Relaxed structures: Ta3Nb4

Films of Ta3Nb4 with (110) faces were cut to different thicknesses. Each has the bulk's composition, and bare surfaces. The in-plane lattice was held at the bulk's, and all atoms relaxed.

The (110) surface of Ta3Nb4 (I4/mmm), 4.6 Å film, relaxed in r2SCAN:
14
Lattice="11.7931 0.0023 0 -0.9262 4.579 0 0 0 15.3176" pbc="T T F"
Nb 1.623 0.328 6.5
Nb 4.896 0.99 6.55
Nb 5.971 3.591 6.55
Nb 9.244 4.253 6.5
Ta 8.097 1.638 6.693
Ta -0.463 2.29 6.687
Ta 2.77 2.944 6.693
Ta 0 0 8.631
Ta 3.233 0.654 8.625
Ta 7.633 3.927 8.625
Nb 6.434 1.301 8.768
Nb 9.707 1.964 8.818
Nb 1.16 2.618 8.818
Nb 4.433 3.28 8.768

The (110) surface of Ta3Nb4 (I4/mmm), 4.6 Å film, relaxed in PBEsol:
14
Lattice="11.7003 0.0036 0 -0.9184 4.5404 0 0 0 15.3176" pbc="T T F"
Nb 1.61 0.326 6.524
Nb 9.172 4.218 6.524
Nb 4.85 0.981 6.566
Nb 5.932 3.563 6.566
Ta 8.033 1.625 6.674
Ta -0.459 2.27 6.672
Ta 2.749 2.919 6.674
Ta 0 0 8.646
Ta 3.208 0.649 8.644
Ta 7.574 3.895 8.644
Nb 6.391 1.293 8.752
Nb 9.631 1.948 8.794
Nb 1.151 2.596 8.794
Nb 4.39 3.251 8.752

The (110) surface of Ta3Nb4 (I4/mmm), 7.0 Å film, relaxed in r2SCAN:
21
Lattice="11.7931 0.0023 0 -0.9262 4.579 0 0 0 17.6352" pbc="T T F"
Nb 1.611 0.326 6.502
Nb 4.872 0.986 6.521
Nb 5.994 3.596 6.521
Nb 9.256 4.255 6.502
Ta 8.098 1.638 6.619
Ta -0.463 2.29 6.597
Ta 2.769 2.943 6.619
Ta 0 0 8.818
Ta 3.234 0.654 8.818
Nb 6.455 1.306 8.818
Nb 9.717 1.966 8.818
Nb 1.149 2.616 8.818
Nb 4.412 3.276 8.818
Ta 7.633 3.927 8.818
Ta 8.098 1.638 11.016
Ta -0.463 2.29 11.038
Ta 2.769 2.943 11.016
Nb 1.611 0.326 11.134
Nb 4.872 0.986 11.114
Nb 5.994 3.596 11.114
Nb 9.256 4.255 11.134

The (110) surface of Ta3Nb4 (I4/mmm), 7.0 Å film, relaxed in PBEsol:
21
Lattice="11.7003 0.0036 0 -0.9184 4.5404 0 0 0 17.6352" pbc="T T F"
Nb 1.6 0.324 6.526
Nb 4.833 0.978 6.542
Nb 5.949 3.566 6.542
Nb 9.181 4.22 6.526
Ta 8.032 1.625 6.62
Ta -0.459 2.27 6.599
Ta 2.75 2.919 6.62
Ta 0 0 8.818
Ta 3.208 0.649 8.818
Nb 6.404 1.295 8.818
Nb 9.64 1.95 8.818
Nb 1.142 2.594 8.818
Nb 4.378 3.249 8.818
Ta 7.574 3.895 8.818
Ta 8.032 1.625 11.015
Ta -0.459 2.27 11.036
Ta 2.75 2.919 11.015
Nb 1.6 0.324 11.109
Nb 4.833 0.978 11.093
Nb 5.949 3.566 11.093
Nb 9.181 4.22 11.109

The (110) surface of Ta3Nb4 (I4/mmm), 9.3 Å film, relaxed in r2SCAN:
28
Lattice="11.7931 0.0023 0 -0.9262 4.579 0 0 0 19.9529" pbc="T T F"
Nb 1.614 0.326 6.54
Nb 4.866 0.984 6.548
Nb 6.001 3.597 6.548
Nb 9.253 4.255 6.54
Ta 8.096 1.638 6.64
Ta -0.463 2.29 6.616
Ta 2.771 2.944 6.64
Ta 0 0 8.795
Ta 3.236 0.655 8.8
Nb 6.455 1.306 8.798
Nb 9.716 1.965 8.81
Nb 1.151 2.616 8.81
Nb 4.411 3.276 8.798
Ta 7.631 3.927 8.8
Nb 1.614 0.327 11.143
Nb 9.253 4.255 11.143
Nb 4.875 0.986 11.155
Ta 8.094 1.637 11.153
Ta -0.463 2.29 11.158
Ta 2.773 2.944 11.153
Nb 5.992 3.595 11.155
Ta 0 0 13.337
Ta 3.234 0.654 13.313
Ta 7.633 3.927 13.313
Nb 6.464 1.308 13.405
Nb 9.716 1.965 13.413
Nb 1.151 2.616 13.413
Nb 4.403 3.274 13.405

The (110) surface of Ta3Nb4 (I4/mmm), 9.3 Å film, relaxed in PBEsol:
28
Lattice="11.7003 0.0036 0 -0.9184 4.5404 0 0 0 19.9529" pbc="T T F"
Nb 1.602 0.324 6.568
Nb 4.829 0.977 6.575
Ta 8.031 1.624 6.648
Ta -0.459 2.27 6.629
Ta 2.751 2.92 6.648
Nb 5.953 3.567 6.575
Nb 9.18 4.22 6.568
Ta 0 0 8.806
Ta 3.211 0.649 8.809
Nb 6.407 1.296 8.806
Nb 9.637 1.949 8.816
Nb 1.145 2.595 8.816
Nb 4.375 3.248 8.806
Ta 7.571 3.895 8.809
Nb 1.604 0.325 11.137
Nb 4.834 0.978 11.146
Ta 8.03 1.624 11.144
Ta -0.459 2.27 11.147
Ta 2.751 2.92 11.144
Nb 5.948 3.566 11.146
Nb 9.178 4.22 11.137
Ta 0 0 13.324
Ta 3.21 0.649 13.305
Ta 7.572 3.895 13.305
Nb 6.412 1.297 13.378
Nb 9.639 1.95 13.385
Nb 1.143 2.594 13.385
Nb 4.369 3.247 13.378

The (110) surface of Ta3Nb4 (I4/mmm), 11.6 Å film, relaxed in r2SCAN:
35
Lattice="11.7931 0.0023 0 -0.9262 4.579 0 0 0 22.2705" pbc="T T F"
Nb 1.61 0.326 6.53
Nb 4.869 0.985 6.536
Nb 5.998 3.596 6.536
Nb 9.257 4.256 6.53
Ta 8.096 1.638 6.622
Ta -0.463 2.29 6.596
Ta 2.771 2.944 6.622
Ta 0 0 8.79
Ta 3.236 0.654 8.782
Nb 6.458 1.306 8.801
Nb 9.714 1.965 8.812
Nb 1.153 2.616 8.812
Nb 4.409 3.275 8.801
Ta 7.631 3.927 8.782
Nb 1.624 0.328 11.135
Nb 4.859 0.983 11.135
Ta 8.086 1.636 11.135
Ta -0.463 2.29 11.135
Ta 2.781 2.946 11.135
Nb 6.008 3.599 11.135
Nb 9.243 4.253 11.135
Ta 0 0 13.48
Ta 3.236 0.654 13.488
Nb 6.458 1.306 13.469
Nb 9.714 1.965 13.458
Nb 1.153 2.616 13.458
Nb 4.409 3.275 13.469
Ta 7.631 3.927 13.488
Ta 8.096 1.638 15.649
Ta 2.771 2.944 15.649
Nb 1.61 0.326 15.74
Nb 4.869 0.985 15.735
Ta -0.463 2.29 15.675
Nb 5.998 3.596 15.735
Nb 9.257 4.256 15.74

The (110) surface of Ta3Nb4 (I4/mmm), 11.6 Å film, relaxed in PBEsol:
35
Lattice="11.7003 0.0036 0 -0.9184 4.5404 0 0 0 22.2705" pbc="T T F"
Nb 1.599 0.324 6.569
Nb 4.829 0.977 6.573
Ta 8.03 1.624 6.642
Ta -0.459 2.27 6.62
Ta 2.752 2.92 6.642
Nb 5.953 3.567 6.573
Nb 9.183 4.221 6.569
Ta 0 0 8.814
Ta 3.211 0.649 8.808
Nb 6.408 1.296 8.819
Nb 9.637 1.949 8.828
Nb 1.145 2.595 8.828
Nb 4.374 3.248 8.819
Ta 7.571 3.895 8.808
Nb 1.61 0.326 11.135
Nb 4.823 0.976 11.135
Ta 8.023 1.623 11.135
Ta -0.459 2.27 11.135
Ta 2.759 2.921 11.135
Nb 5.959 3.568 11.135
Nb 9.172 4.218 11.135
Nb 9.637 1.949 13.442
Nb 1.145 2.595 13.442
Ta 0 0 13.456
Ta 3.211 0.649 13.462
Nb 6.408 1.296 13.452
Nb 4.374 3.248 13.452
Ta 7.571 3.895 13.462
Ta 8.03 1.624 15.629
Ta 2.752 2.92 15.629
Nb 1.599 0.324 15.701
Nb 4.829 0.977 15.697
Ta -0.459 2.27 15.651
Nb 5.953 3.567 15.697
Nb 9.183 4.221 15.701
